Relaxed structures: amorphous Al42Hf37Zr21 oxide

A learned potential made each cell by melting and quenching, and DFT then relaxed it at 0 K.

A cell of the glass, with its volume free (Al16Hf13O66Zr8), relaxed in r2SCAN+rVV10:
103
Lattice="10.723 0 0 0 10.723 0 0 0 10.723" pbc="T T T"
Hf 5.27 8.465 0.021
O 0.69 7.911 0.264
Hf 6.222 2.856 0.366
O 3.965 5.715 0.411
Al 3.383 4.008 0.505
O 6.914 9.403 0.535
O 8.354 2.72 0.827
Hf 9.85 8.865 0.943
Al 1.347 1.618 1.017
O 8.845 7.037 0.974
Al 9.11 5.279 1.147
Zr 2.443 9.391 1.314
O 5.413 1.378 1.461
O 2.402 3.01 1.561
O 5.752 7.097 1.574
O 4.53 9.52 1.702
Al 6.233 10.51 1.784
O 4.777 3.802 1.933
O 10.436 4.501 1.937
O 2.649 7.351 1.964
O 0.563 9.638 2.146
O 7.884 0.426 2.205
O 2.47 0.703 2.247
O 0 1.569 2.202
O 7.637 5.13 2.206
Al 8.969 1.803 2.253
Hf 7.499 7.397 2.521
Zr 4.428 5.882 2.555
O 8.977 8.744 2.837
Hf 3.89 2.074 2.945
O 6.517 9.187 3.195
Hf 0.986 4.309 3.405
O 2.699 5.282 3.398
Al 4.616 9.317 3.585
O 2.721 9.421 3.564
Al 8.158 10.095 3.618
Zr 0.999 0.207 3.737
O 4.817 0.407 3.68
O 8.327 2.612 3.664
O 0.342 6.47 3.697
O 4.47 7.477 3.952
Zr 2.01 7.56 3.996
O 1.987 2.469 4.092
O 9.665 0.304 4.199
Hf 7.57 4.469 4.16
O 5.533 4.952 4.433
O 8.04 6.666 4.36
O 9.496 4.692 4.727
Al 9.754 6.485 4.848
O 7.294 0.092 4.995
O 4.628 2.438 4.995
O 0.645 8.896 5.032
Hf 8.656 1.53 5.519
O 1.089 4.485 5.456
O 4.748 9.433 5.486
Hf 5.44 0.599 5.635
O 1.529 0.566 5.738
O 7.415 3.224 5.828
Al 4.797 4.023 5.796
Al 4.606 7.695 5.753
O 2.882 7.106 5.883
O 10.362 2.493 6.068
Hf 1.744 2.581 6.185
Al 10.183 4.278 6.341
O 3.193 4.119 6.545
O 10.434 6.287 6.507
Al 0.649 9.906 6.488
O 5.848 7.212 6.814
O 9.761 10.58 6.987
Hf 1.948 5.762 7.07
O 7.154 1.227 7.18
O 4.506 0.691 7.447
O 5.612 4.233 7.383
O 8.804 4.568 7.504
O 0.697 4.093 7.801
O 1.679 9.533 7.844
Hf 7.326 3.2 7.936
Al 6.839 7.911 8.05
O 2.125 1.919 8.198
O 8.514 7.566 8.34
O 6.913 9.68 8.306
O 3.377 6.124 8.475
Hf 9.696 6.088 8.518
Zr 8.684 0.116 8.616
Al 5.796 0.332 8.611
O 0.906 6.602 8.691
Zr 2.836 0.017 8.795
O 8.994 2.182 8.805
Zr 5.094 5.266 9.078
Al 1.382 3.214 9.161
O 5.982 7.108 9.422
O 6.564 1.613 9.551
O 6.895 4.295 9.681
O 4.682 10.218 9.672
O 4.52 3.402 10.029
O 2.03 4.495 10.15
O 9.518 4.824 10.176
O 9.551 10.193 10.219
Al 9.51 3.032 10.253
Zr 2.151 6.667 10.318
O 3.207 8.388 10.298
O 0.412 2.42 10.391
O 1.977 0.281 10.614

A cell of the glass, with its volume free (Al14Hf14O63Zr7), relaxed in r2SCAN+rVV10:
98
Lattice="10.3692 0 0 0 10.3692 0 0 0 10.3692" pbc="T T T"
O 5.32 2.209 0.137
O 2.478 3.201 0.436
Hf 6.725 8.59 0.552
O 10.273 1.456 0.732
O 8.927 4.267 0.722
O 1.631 8.111 0.755
O 5.655 6.736 0.886
Zr 6.839 3.291 1.059
Hf 3.662 7.737 1.135
Zr 1.612 0.398 1.2
O 3.717 0.869 1.432
O 4.915 4.446 1.405
O 9.606 6.628 1.492
O 7.705 1.674 1.623
O 5.025 9.189 1.676
Zr 3.658 2.918 2.014
Al 0.342 7.907 2.022
O 10.355 9.63 2.048
O 7.783 9.115 2.142
O 7.115 4.726 2.537
Al 5.513 5.776 2.519
O 1.867 1.875 2.649
Hf 9.069 0.774 2.697
Zr 9.251 4.819 2.794
O 3.788 6.58 2.804
O 2.53 9.572 2.931
O 0.866 4.91 3.068
O 5.233 2.047 3.204
O 9.761 2.803 3.187
Hf 4.416 0.107 3.361
Al 1.174 3.182 3.587
O 6.432 6.799 3.637
O 1.031 7.449 3.572
Al 7.129 8.36 3.59
O 2.94 3.996 3.676
Hf 2.348 5.915 4.197
O 5.86 9.391 4.199
O 0.049 0.621 4.35
O 8.871 6.111 4.285
O 7.825 1.085 4.394
Al 1.635 10.183 4.437
O 5.519 4.614 4.661
Al 7.204 5.429 4.656
O 7.893 3.665 4.804
O 8.326 8.696 4.846
O 3.137 0.654 4.885
Hf 6.158 2.651 4.947
O 0.952 3.024 5.337
Zr 10.106 7.648 5.276
Zr 9.374 2.044 5.609
O 0.917 5.974 5.689
O 5.493 0.936 5.754
O 1.11 9.147 5.829
Hf 7.011 9.955 5.942
O 4.029 3.121 6.139
O 3.691 6.463 6.058
O 6.867 5.895 6.335
Al 2.275 3.098 6.476
Al 3.948 1.069 6.602
Hf 4.964 5.008 6.662
O 7.845 1.209 6.904
O 9.214 3.649 6.949
O 5.915 8.466 6.903
O 9.402 6.996 7.031
O 3.548 9.753 7.123
O 10.235 0.915 7.333
O 2.328 1.567 7.275
O 6.322 3.402 7.281
Hf 10.355 5.193 7.436
O 1.975 4.526 7.454
O 8.153 9.143 7.514
Hf 4.07 7.933 7.64
Hf 1.529 10.122 7.734
Hf 7.444 7.216 7.762
Al 7.852 3.741 8.156
O 2.091 8.035 8.218
O 4.763 1.357 8.255
O 5.436 6.386 8.364
Hf 8.716 0.336 8.577
O 8.507 5.331 8.614
O 4.168 4.238 8.743
Al 5.35 2.917 8.809
O 0.373 3.757 9.173
O 0.004 9.414 9.157
O 8.326 2.368 9.277
O 0.396 6.251 9.41
Zr 2.21 4.588 9.499
Al 0.928 7.93 9.473
O 6.493 4.254 9.628
O 2.482 0.155 9.701
O 4.547 8.611 9.658
O 7.951 7.391 9.825
O 6.829 10.17 9.763
Al 5.089 5.477 9.941
Hf 4.561 0.325 9.953
Al 9.098 5.979 10.222
O 3.358 6.157 10.243
Al 9.733 2.879 10.252

A cell of the glass, with its volume free (Al16Hf14O66Zr7), relaxed in r2SCAN+rVV10:
103
Lattice="10.6755 0 0 0 10.6755 0 0 0 10.6755" pbc="T T T"
Zr 5.171 0.618 0.006
O 9.692 7.055 0.026
O 9.4 2.271 0.066
Hf 0.735 3.17 0.1
O 1.615 5.177 0.206
O 3.603 7.237 0.24
O 7.652 4.537 0.356
O 7.411 8.419 0.402
O 2.747 2.858 0.456
Al 10.381 8.641 0.541
O 4.493 4.821 0.554
O 2.937 10.206 0.711
O 0.631 1.292 1.306
Zr 2.963 5.566 1.732
O 5.474 9.703 1.673
O 4.866 1.669 1.853
O 7.702 2.748 1.894
O 10.597 3.636 1.931
O 6.853 6.455 1.948
Al 3.331 2.46 2.048
Al 6.593 8.323 2.01
Al 7.235 4.577 2.143
O 0.522 8.752 2.162
Hf 9.591 1.827 2.317
Hf 1.66 10.534 2.266
O 1.045 6.007 2.624
O 7.991 0.544 2.874
O 3.122 3.93 2.94
O 8.188 8.495 3.025
O 2.511 1.47 3.236
Hf 6.373 1.792 3.221
Al 4.627 9.616 3.246
O 8.528 5.135 3.296
O 3.302 6.841 3.269
O 6.122 3.886 3.369
O 2.874 9.333 3.441
O 10.427 0.166 3.6
Hf 10.548 4.69 3.642
O 5.63 8.172 3.691
Al 8.821 9.965 3.725
Hf 1.433 7.618 3.81
Hf 7.886 6.808 4.116
O 5.351 0.199 4.189
O 9.536 2.793 4.23
O 10.24 6.596 4.598
Hf 2.685 2.904 4.851
O 1.221 4.208 4.975
O 6.198 6.023 4.963
Zr 4.369 7.025 5.002
O 7.094 1.828 5.148
O 4.759 2.536 5.067
Al 5.635 4.177 5.066
O 3.956 4.819 5.273
O 0.892 8.873 5.373
O 8.831 9.755 5.469
O 1.624 1.347 5.699
O 2.24 6.727 5.719
Hf 0.166 0.047 5.755
Al 5.44 1.034 5.763
Zr 8.533 2.787 6.066
O 8.293 6.848 6.096
O 3.786 8.633 6.162
Al 9.932 6.303 6.344
O 6.844 4.169 6.462
O 9.641 4.541 6.666
O 4.051 0.518 6.812
O 6.452 0.104 6.865
O 9.634 1.259 6.912
Al 7.768 9.637 6.867
O 2.7 3.146 7.028
Hf 3.045 5.145 7.087
O 4.69 6.347 7.052
Hf 1.921 8.295 7.146
O 6.591 8.287 7.089
Hf 6.691 6.187 7.262
O 1.084 10.224 7.538
O 0.111 7.116 7.616
Zr 4.971 9.493 7.64
Zr 2.436 1.266 7.807
Al 9.157 4.314 8.385
O 2.38 6.591 8.436
O 8.487 9.968 8.432
O 8.402 2.74 8.512
O 8.252 5.782 8.601
O 3.21 9.15 8.69
O 3.956 4.571 8.841
Hf 9.621 1.009 9.063
O 0.808 1.792 9.139
O 3.825 1.53 9.328
O 10.588 4.462 9.316
O 5.976 6.531 9.309
O 5.826 9.783 9.492
Hf 0.657 6.379 9.567
Al 4.385 6.015 9.867
Al 4.207 3.314 10.062
Al 7.701 9.833 10.069
O 1.146 8.298 10.226
O 5.817 2.649 10.277
Al 2.849 8.752 10.38
Zr 7.669 6.467 10.502
O 7.306 0.806 10.59
O 9.543 10.073 10.635
Al 7.569 2.671 10.668
